Relaxed structures: amorphous Ge25Sb25Te50

A learned potential made each cell by melting and quenching, and DFT then relaxed it at 0 K.

A cell of the glass, with its volume free (24 Ge, 24 Sb and 48 Te atoms), relaxed in r2SCAN+rVV10:
96
Lattice="14.5708 0 0 0 14.5708 0 0 0 14.5708" pbc="T T T"
Te 13.16 9.134 0.046
Te 4.523 11.719 0.012
Sb 8.469 5.597 0.149
Sb 10.631 1.928 0.199
Ge 0.325 1.405 0.274
Sb 0.968 10.624 0.644
Sb 5.752 9.242 0.988
Te 12.433 13.008 0.966
Te 8.434 3.143 1.602
Te 1.025 6.149 1.596
Te 12.747 3.177 1.759
Te 10.614 6.684 1.772
Sb 11.338 10.532 1.835
Te 6.186 6.276 1.946
Te 5.172 0.627 2.241
Sb 2.198 2.127 2.181
Ge 1.729 8.63 2.281
Ge 5.341 12.651 2.285
Sb 8.19 0.105 2.468
Te 1.144 14.147 2.912
Te 7.836 11.807 2.985
Ge 4.058 9.007 3.105
Ge 8.229 7.479 3.376
Te 11.1 0.426 3.503
Ge 10.626 4.42 3.588
Ge 12.834 7.572 3.669
Ge 0.594 3.688 3.769
Te 3.721 11.474 4.138
Ge 6.499 3.624 4.152
Te 0.488 8.876 4.573
Ge 4.828 7.324 4.833
Te 2.614 4.996 4.983
Te 12.665 11.926 5.001
Sb 7.503 1.17 5.08
Te 8.379 5.391 5.177
Te 10.747 8.625 5.157
Te 12.738 5.34 5.255
Sb 10.161 2.161 5.547
Te 6.833 9.067 5.526
Ge 10.265 13.087 5.488
Ge 0.974 14.392 5.514
Sb 6.1 11.827 5.811
Te 14.44 2.174 5.909
Te 3.493 0.078 6.41
Sb 4.872 3.535 6.483
Ge 1.074 6.461 6.714
Ge 10.91 6.497 6.988
Ge 11.985 10.162 7.017
Ge 14.077 13.051 7.127
Te 1.536 11.239 7.159
Te 3.482 7.735 7.314
Te 11.234 0.194 7.461
Te 9.392 10.895 7.743
Ge 5.235 5.766 7.886
Sb 2.21 2.405 7.99
Sb 7.511 7.241 8.122
Te 7.367 2.755 8.202
Te 5.173 11.407 8.445
Sb 7.029 14.522 8.432
Ge 3.007 13.035 8.602
Te 12.697 7.793 8.681
Te 10.865 3.861 8.97
Te 1.1 4.983 9.141
Te 0.097 0.893 9.382
Sb 0.822 9.606 9.61
Ge 8.863 5.496 9.776
Sb 9.52 0.459 9.858
Te 13.307 11.513 9.938
Sb 12.988 5.417 10.196
Sb 9.827 12.074 10.24
Te 4.181 2.329 10.306
Te 5.88 8.203 10.314
Sb 4.588 5.479 10.487
Sb 5.783 14.112 11.048
Te 9.898 7.375 11.344
Te 2.728 11.075 11.272
Sb 0.347 13.601 11.513
Te 7.068 4.663 11.675
Te 7.383 11.595 11.653
Te 12.324 0.335 12.053
Te 0.473 7.631 12.052
Sb 11.527 10.367 12.237
Ge 7.455 7.342 12.471
Te 7.737 0.967 12.56
Ge 2.878 2.434 12.63
Te 0.413 3.5 12.889
Te 10.754 4.067 12.945
Ge 2.087 9.347 13.134
Ge 11.187 12.861 13.263
Te 2.482 0.015 13.482
Te 4.144 7.788 13.691
Ge 2.232 5.581 13.786
Sb 8.496 13.018 13.91
Te 4.263 3.791 14.392
Te 9.41 9.984 14.374
Sb 12.859 5.366 14.479

A cell of the glass, with its volume free (24 Ge, 24 Sb and 48 Te atoms), relaxed in r2SCAN+rVV10:
96
Lattice="14.6484 0 0 0 14.6484 0 0 0 14.6484" pbc="T T T"
Sb 0.084 1.768 0.006
Ge 7.425 6.955 0.39
Te 5.824 11.04 0.443
Sb 3.968 1.348 0.678
Sb 3.958 8.622 0.737
Te 13.71 8.552 0.828
Ge 12.892 12.685 1.159
Sb 10.756 1.994 1.325
Te 5.755 3.792 1.303
Te 8.964 5.089 1.335
Ge 3.86 12.409 1.44
Ge 12.954 0.5 1.615
Te 9.821 9.28 1.586
Ge 9.103 12.425 1.753
Te 2.161 6.431 1.91
Sb 11.189 6.756 1.877
Te 1.822 2.575 2.17
Sb 8.523 0.436 2.4
Te 2.292 10.449 2.358
Te 6.139 7.639 2.708
Ge 4.464 5.536 2.848
Te 4.789 14.398 2.932
Te 11.321 12.642 3.402
Te 0.692 12.963 3.474
Sb 13.698 1.114 4.145
Te 12.416 3.614 4.178
Sb 11.808 9.968 4.199
Te 7.871 3.448 4.356
Sb 1.924 0.638 4.519
Te 11.246 6.616 4.799
Sb 9.14 9.115 4.822
Te 7.846 11.703 4.877
Sb 14.171 7.294 4.987
Sb 5.405 10.229 5.07
Ge 4.657 5.059 5.317
Te 9.923 0.454 5.571
Te 2.591 8.469 5.606
Sb 7.16 5.951 5.654
Ge 1.456 11.799 6.073
Sb 6.857 1.473 6.164
Te 4.234 2.714 6.311
Sb 10.401 3.15 6.268
Te 0.605 4.971 6.286
Te 4.118 12.407 6.284
Sb 12.797 14.48 6.627
Ge 2.937 6.131 6.696
Te 12.593 10.846 6.841
Te 6.195 8.655 7.443
Ge 8.881 8.593 7.504
Te 0.985 14.068 7.45
Sb 13.687 8.34 7.641
Ge 1.416 9.667 7.716
Sb 9.698 12.472 7.692
Te 12.832 2.411 7.837
Ge 7.517 5.228 8.215
Te 7.089 13.413 8.41
Te 7.996 2.664 8.525
Te 9.879 6.323 8.607
Ge 3.586 6.204 9.139
Te 1.606 2.504 9.168
Te 9.411 10.194 9.563
Te 2.913 8.621 9.651
Sb 3.672 14.069 9.701
Ge 13.585 12.487 9.928
Te 11.061 13.727 9.901
Ge 5.997 6.055 10.065
Ge 6.348 10.825 10.071
Ge 11.569 8.497 10.302
Ge 12.311 1.617 10.398
Ge 1.952 4.774 10.412
Ge 7.94 14.561 10.729
Te 14.332 6.192 10.833
Te 10.766 3.781 11.011
Te 3.884 11.711 11.223
Te 5.435 0.976 11.356
Sb 1.927 0.89 11.482
Te 6.223 8.287 11.543
Te 13.368 10.227 11.499
Ge 13.387 3.765 11.722
Te 6.861 4.428 11.956
Te 7.757 12.167 12.064
Te 14.178 14.028 12.116
Te 10.47 7.534 12.722
Te 2.514 4.155 12.871
Te 2.243 8.953 13.02
Ge 5.428 13.19 13.053
Sb 10.12 0.909 13.355
Sb 0.789 6.413 13.716
Ge 8.29 8.91 13.661
Sb 5.321 5.83 13.832
Ge 11.724 9.705 13.918
Te 10.725 12.799 14.119
Te 2.308 13.617 14.336
Te 7.461 0.846 14.392
Te 13.18 4.154 14.423
Sb 0.578 10.839 14.535

A cell of the glass, with its volume free (24 Ge, 24 Sb and 48 Te atoms), relaxed in r2SCAN+rVV10:
96
Lattice="14.6191 0 0 0 14.6191 0 0 0 14.6191" pbc="T T T"
Te 8.284 5.557 0.084
Te 4.731 6.427 0.145
Te 0.572 2.349 0.171
Te 11.495 3.12 0.204
Sb 8.496 0.658 0.716
Ge 4.824 11.981 0.749
Sb 1.717 5.699 0.809
Sb 11.122 5.866 0.772
Sb 14.304 11.659 0.843
Sb 9.732 11.93 0.991
Sb 9.588 9.006 1.186
Ge 5.664 8.57 1.274
Te 4.303 2.41 1.528
Te 12.709 13.795 1.731
Te 2.612 13.244 1.953
Te 13.836 5.412 2.315
Te 3.576 9.651 2.45
Te 6.948 12.585 2.468
Ge 13.993 2.754 2.719
Ge 7.55 1.516 3.097
Te 7.499 8.263 3.129
Te 13.819 9.102 3.118
Sb 3.103 5.058 3.303
Te 7.552 4.211 3.409
Ge 10.217 5.245 3.395
Ge 11.205 9.159 3.366
Ge 5.155 1.041 3.573
Sb 11.311 1.375 3.752
Ge 0.1 14.297 3.786
Te 1.457 2.99 4.359
Ge 4.15 13.468 4.483
Ge 4.559 10.938 4.551
Te 10.869 11.355 4.722
Sb 0.622 11.712 4.688
Sb 7.242 10.938 4.782
Ge 13.906 7.004 5.031
Te 8.885 0.543 5.094
Te 11.622 3.82 5.06
Te 2.079 7.094 5.079
Te 10.372 7.323 5.066
Te 4.521 2.368 5.712
Te 12.937 0.261 5.756
Te 2.071 13.953 6.049
Ge 13.084 11.081 6.231
Sb 6.991 3.599 6.255
Te 5.706 6.181 6.314
Te 6.253 13.325 6.522
Te 3.546 9.999 6.789
Ge 2.493 5.128 7.044
Te 13.974 8.803 7.146
Te 14.355 4.766 7.326
Te 7.993 9.319 7.754
Te 10.016 13.124 7.879
Ge 0.108 2.004 7.995
Te 9.366 5.21 7.958
Ge 4.741 11.883 8.159
Ge 7.273 6.88 8.296
Ge 11.788 11.193 8.381
Ge 10.467 9.064 8.715
Te 2.539 7.061 9.009
Te 5.191 3.205 9.108
Ge 11.345 6.67 9.115
Te 14.252 13.613 9.193
Te 12.326 2.381 9.336
Te 3.151 13.635 9.345
Ge 11.75 14.44 9.324
Sb 14.195 6.557 9.562
Te 7.544 0.334 9.988
Te 1.605 2.402 10.388
Te 5.763 10.791 10.371
Sb 9.279 3.686 10.646
Te 6.339 6.975 10.749
Ge 6.677 4.411 10.865
Te 1.586 10.098 10.876
Sb 8.525 12.31 10.863
Sb 12.606 11.302 11.04
Ge 14.136 0.985 11.185
Sb 5.178 1.082 11.244
Te 10.264 9.646 11.299
Sb 2.819 5.689 11.5
Te 10.419 6.082 11.572
Sb 3.458 12.009 11.694
Te 11.047 13.708 11.803
Sb 0.023 4.879 11.902
Sb 3.16 8.322 12.678
Te 5.721 3.341 13.037
Te 13.557 7.387 13.023
Te 0.451 13.269 13.1
Ge 7.917 12.084 13.544
Sb 8.832 3.038 13.684
Te 6.629 9.743 13.668
Ge 13.276 0.585 13.894
Sb 6.21 14.119 13.981
Te 11.961 10.512 14.276
Sb 2.726 0.547 14.521
Sb 1.024 8.406 14.595

A cell of the glass, with its volume free (24 Ge, 24 Sb and 48 Te atoms), relaxed in r2SCAN+rVV10:
96
Lattice="14.5607 0 0 0 14.5607 0 0 0 14.5607" pbc="T T T"
Sb 7.678 7.307 0.133
Ge 11.302 3.394 0.254
Te 5.891 13.558 0.472
Te 8.291 2.645 0.619
Sb 0.162 9.755 0.604
Te 9.977 9.036 0.839
Te 1.98 12.093 1.108
Ge 13.669 14.412 1.109
Sb 8.297 11.494 1.371
Ge 9.081 0.121 1.484
Sb 6.064 9.663 1.992
Ge 2.687 0.796 2.093
Te 11.506 1.299 2.076
Sb 7.978 5.05 2.08
Ge 12.425 10.485 2.112
Te 3.614 7.343 2.431
Sb 2.303 4.709 2.495
Ge 1.273 8.456 2.719
Te 4.604 2.642 2.772
Te 10.665 5.197 2.9
Te 0.442 2.277 3.024
Te 14.285 6.306 2.959
Ge 10.106 7.733 3.268
Te 13.27 12.771 3.45
Ge 1.261 12.145 3.614
Sb 4.92 11.539 3.881
Ge 5.997 5.852 4.093
Te 9.258 11.316 4.077
Te 7.888 0.522 4.412
Te 12.149 8.885 4.357
Te 7.777 7.917 4.593
Te 1.318 9.899 4.93
Ge 7.159 12.627 4.924
Te 2.764 13.864 4.984
Ge 2.311 4.815 5.212
Ge 5.429 1.737 5.322
Sb 0.698 1.228 5.673
Te 7.082 3.879 5.694
Sb 14.308 5.431 5.718
Sb 10.629 14.033 5.651
Te 11.767 2.12 6.059
Te 4.009 6.555 6.115
Te 5.165 9.999 6.24
Te 2.891 2.807 6.792
Te 12.408 11.73 6.833
Te 0.126 7.708 7.287
Te 9.517 9.656 7.419
Sb 9.809 5.555 7.513
Sb 6.872 11.919 7.51
Ge 5.331 4.637 7.639
Sb 4.579 13.665 8.044
Sb 14.31 13.427 8.139
Te 9.416 13.93 8.234
Te 1.853 11.487 8.297
Te 6.177 1.397 8.442
Te 7.32 6.458 8.627
Sb 11.629 1.698 8.856
Ge 10.723 11.59 8.949
Sb 1.877 6.304 9.142
Sb 11.602 7.3 9.056
Te 13.94 3.722 9.21
Ge 7.709 9.113 9.294
Te 3.98 8.255 9.381
Te 9.63 3.581 9.511
Te 1.761 0.644 9.98
Te 13.056 12.921 10.626
Ge 4.6 1.387 10.678
Te 3.779 4.09 10.651
Te 14.069 9.364 10.693
Te 4.848 12.758 10.841
Sb 12.48 5.36 11.027
Sb 9.833 8.277 11.093
Sb 2.06 10.883 11.059
Ge 0.567 2.587 11.406
Sb 6.163 5.293 11.761
Sb 0.329 6.837 11.771
Ge 4.896 7.755 11.794
Te 8.964 12.608 12.017
Te 7.019 1.821 12.064
Sb 0.908 13.447 12.073
Te 11.256 1.791 12.407
Te 6.655 9.64 12.473
Ge 6.682 13.791 12.521
Ge 11.942 9.663 12.559
Te 9.236 5.993 12.68
Ge 2.193 4.005 12.903
Ge 13.795 1.502 13.282
Te 2.994 8.271 13.479
Ge 10.234 14.204 13.711
Te 2.817 1.459 13.824
Te 12.754 7.556 14.058
Te 12.293 12.595 14.155
Sb 4.559 10.722 14.277
Te 5.231 4.916 14.416
Ge 5.592 2.17 14.503
Te 13.946 3.93 14.516

A cell of the glass, with its volume free (24 Ge, 24 Sb and 48 Te atoms), relaxed in r2SCAN+rVV10:
96
Lattice="14.5031 0 0 0 14.5031 0 0 0 14.5031" pbc="T T T"
Ge 1.395 4.432 0.048
Sb 1.642 10.871 0.155
Te 6.531 13.962 0.265
Sb 11.762 11.75 0.367
Te 6.183 3.796 0.514
Te 9.392 6.422 0.452
Te 9.002 10.579 0.736
Ge 4.583 11.979 0.706
Ge 14.482 0.561 0.928
Te 3.04 7.939 1.394
Ge 7.244 8.019 1.466
Te 13.318 7.224 1.565
Sb 10.551 4.219 1.876
Ge 4.138 1.604 1.962
Te 10.994 14.072 2.108
Sb 1.137 5.715 2.511
Sb 5.21 6.333 2.479
Te 2.982 13.76 2.533
Sb 8.064 2.897 2.563
Sb 8.163 12.735 2.591
Te 0.191 11.072 2.833
Te 5.706 10.932 3.038
Te 13.628 3.726 3.533
Te 8.831 8.132 3.621
Ge 13.195 8.99 3.791
Te 3.17 3.472 3.933
Ge 2.702 9.333 3.871
Te 6.424 0.472 4.189
Sb 11.96 12.235 4.431
Te 7.378 4.81 4.548
Te 0.318 14.488 4.502
Te 10.252 1.8 4.724
Ge 4.56 12.947 4.672
Ge 0.93 2.475 4.984
Te 4.594 7.516 5.039
Te 0.767 7.715 5.029
Te 9.235 11.78 5.187
Te 11.556 6.424 5.412
Sb 7.014 8.984 5.574
Te 2.201 11.465 5.923
Sb 5.315 2.875 6.026
Sb 12.443 0.131 6.129
Ge 8.26 14.334 6.101
Sb 9.699 4.134 6.367
Ge 13.768 5.209 6.444
Te 12.733 10.549 6.816
Ge 10.632 8.615 6.853
Te 3.521 0.896 7.245
Ge 0.732 9.478 7.303
Ge 1.213 2.234 7.541
Te 7.961 6.987 7.455
Te 12.369 3.078 7.673
Te 6.25 12.461 7.697
Te 7.627 2.183 7.904
Te 4.281 4.938 7.898
Te 0.358 14.256 8.126
Te 3.7 8.678 8.359
Sb 3.591 11.543 8.351
Te 10.613 13.375 8.453
Te 14.049 6.75 8.774
Ge 6.389 8.872 8.8
Ge 11.777 8.102 9.057
Sb 5.548 0.333 9.526
Ge 9.899 1.326 9.527
Sb 6.591 4.657 9.478
Te 8.945 10.298 9.821
Sb 1.534 3.491 9.942
Te 0.509 10.986 10.092
Sb 13.203 4.147 10.223
Te 10.439 6.344 10.517
Ge 12.628 10.026 10.528
Ge 10.934 11.861 10.611
Sb 0.966 0.727 10.779
Te 6.093 7.315 10.988
Te 8.058 14.434 10.956
Te 12.672 1.163 11.227
Te 5.171 2.886 11.32
Sb 6.167 11.327 11.521
Sb 8.736 8.196 11.805
Te 4.182 13.357 11.799
Sb 2.586 9.909 11.874
Sb 1.089 7.426 11.988
Te 9.337 3.559 12.205
Ge 7.214 1.852 12.831
Sb 10.458 13.34 12.808
Te 3.054 5.663 12.893
Te 12.218 9.217 13.025
Ge 7.567 5.363 13.291
Ge 8.035 12.26 13.343
Te 13.47 4.49 13.478
Te 0.009 12.988 13.581
Te 5.362 9.658 13.658
Ge 12.937 1.918 13.794
Ge 0.098 8.65 14.182
Te 2.216 1.911 14.397
Sb 10.319 1.956 14.497

A cell of the glass, with its volume free (24 Ge, 24 Sb and 48 Te atoms), relaxed in r2SCAN+rVV10:
96
Lattice="14.547 0 0 0 14.547 0 0 0 14.547" pbc="T T T"
Te 10.721 6.913 0.114
Sb 3.609 7.6 0.106
Te 5.509 3.549 0.347
Sb 11.231 2.522 0.647
Te 1.353 3.439 0.608
Sb 13.53 5.406 0.622
Te 10.037 10.842 1.085
Ge 9.822 4.817 1.544
Te 5.795 9.549 1.489
Ge 12.583 11.019 1.635
Ge 14.104 0.09 2.111
Ge 4.113 11.728 2.102
Ge 7.57 12.647 2.137
Te 2.139 14.206 2.335
Te 5.902 0.312 2.363
Ge 8.122 1.945 2.497
Te 9.757 14.271 2.475
Ge 10.492 7.937 2.602
Te 13.189 8.624 2.586
Ge 3.042 5.562 2.709
Te 7.536 5.762 2.731
Te 2.091 10.032 2.776
Te 13.804 2.381 3.349
Sb 12.923 12.747 3.632
Te 4.073 3.259 3.768
Te 11.182 5.504 3.877
Te 0.713 5.916 4.135
Te 4.802 7.181 4.233
Sb 1.073 12.111 4.472
Sb 8.189 9.207 4.646
Ge 4.715 12.196 4.7
Sb 2.168 1.347 4.83
Ge 8.757 4.879 4.902
Te 7.392 11.972 5.035
Ge 12.177 1.206 5.224
Te 8.578 2.292 5.163
Ge 12.654 8.408 5.242
Ge 2.366 8.68 5.441
Te 10.669 10.349 5.45
Te 4.556 0.05 5.913
Sb 3.672 5.273 6.107
Te 14.489 10.031 6.348
Ge 0.128 4.693 6.419
Te 4.038 10.539 6.675
Te 12.321 3.466 6.753
Te 14.017 14.202 6.795
Ge 7.9 5.678 7.179
Te 7.229 8.219 7.273
Sb 10.318 13.81 7.256
Te 1.953 3.066 7.448
Te 5.778 4.148 7.686
Te 11.309 6.967 7.881
Sb 14.533 6.872 7.99
Te 2.829 7.283 8.202
Te 7.686 13.238 8.206
Sb 2.958 12.826 8.431
Sb 11.554 9.75 8.511
Ge 14.236 1.699 8.597
Sb 9.962 1.737 8.8
Sb 12.294 12.97 9.348
Sb 9.25 5.052 9.479
Sb 8.825 9.93 9.506
Te 1.214 10.936 9.637
Te 14.105 4.895 10.043
Te 1.766 0.571 10.131
Sb 5.285 5.87 10.327
Sb 8.346 0.129 10.589
Te 12.099 1.062 10.603
Ge 11.819 6.382 10.62
Te 5.984 1.687 10.748
Te 4.885 12.52 10.69
Te 13.148 8.796 10.827
Ge 7.12 4.026 10.918
Ge 1.5 6.505 11.148
Te 8.803 7.533 11.053
Te 3.127 4.206 11.3
Sb 5.486 9.585 11.316
Te 10.397 11.783 11.399
Sb 0.632 12.936 11.586
Te 2.914 9.287 12.434
Ge 0.098 2.387 12.927
Ge 11.534 9.723 12.911
Sb 12.358 4.002 13.022
Te 5.986 6.988 13.109
Sb 3.222 12.644 13.064
Te 9.12 1.722 13.457
Sb 7.896 4.365 13.476
Te 3.284 0.811 13.571
Te 0.465 7.202 13.636
Sb 7.292 9.974 13.622
Te 7.283 12.816 13.678
Ge 3.302 4.842 13.908
Te 13.783 10.9 13.884
Te 13.457 0.171 14.115
Ge 5.899 0.889 14.17
Ge 9.928 13.346 14.318
